Relaxed surfaces of TbRu2P2 (I4/mmm)

Miller indices refer to the conventional cell with roughly a = 4.0 Å, c = 9.6 Å. A slab's termination, or an adsorbate's site, needn't be the most stable one. Unless it was free, the lattice is the bulk crystal's, which may come from another functional.

A (001) slab (6 P, 6 Ru and 3 Tb atoms), relaxed in r2SCAN with the first 5 atoms held:
15
Lattice="4.0327 0 0 0 4.0327 0 0 0 28.5352" pbc="T T F"
Tb 2.016 2.016 12.478
P 0 0 13.685
Ru 2.016 0 14.871
Ru 0 2.016 14.871
P 2.016 2.016 16.058
Tb 0 0 7.94
P 2.016 2.016 8.823
Ru 2.016 0 10.08
Ru 0 2.016 10.08
P 0 0 11.322
Tb 0 0 17.238
P 2.016 2.016 18.488
Ru 2.016 0 19.586
Ru 0 2.016 19.586
P 0 0 20.715

A (001) slab (12 P, 12 Ru and 6 Tb atoms), relaxed in r2SCAN:
30
Lattice="4.0327 0 0 0 8.0653 0 0 0 29.7426" pbc="T T F"
Tb 0 0 7.986
P 2.016 1.978 8.84
P 2.016 6.096 8.847
Ru 0 2.008 10.068
Ru 2.016 4.035 10.051
Ru 0 6.063 10.07
Ru 2.016 0.005 10.154
P 0 4.034 11.175
P 0 0.005 11.281
Tb 2.016 2.036 12.487
Tb 2.016 6.033 12.482
P 0 4.036 13.687
P 0 8.063 13.682
Ru 0 2.017 14.878
Ru 2.016 4.032 14.864
Ru 0 6.05 14.877
Ru 2.016 8.064 14.866
P 2.016 2.013 16.056
P 2.016 6.051 16.06
Tb 0 0.016 17.26
Tb 0 4.013 17.256
P 2.016 6.044 18.462
P 2.016 2.015 18.568
Ru 0 6.044 19.589
Ru 0 2.014 19.691
Ru 2.016 4.041 19.675
Ru 2.016 8.052 19.673
P 0 4.071 20.902
P 0 8.019 20.895
Tb 2.016 6.049 21.757
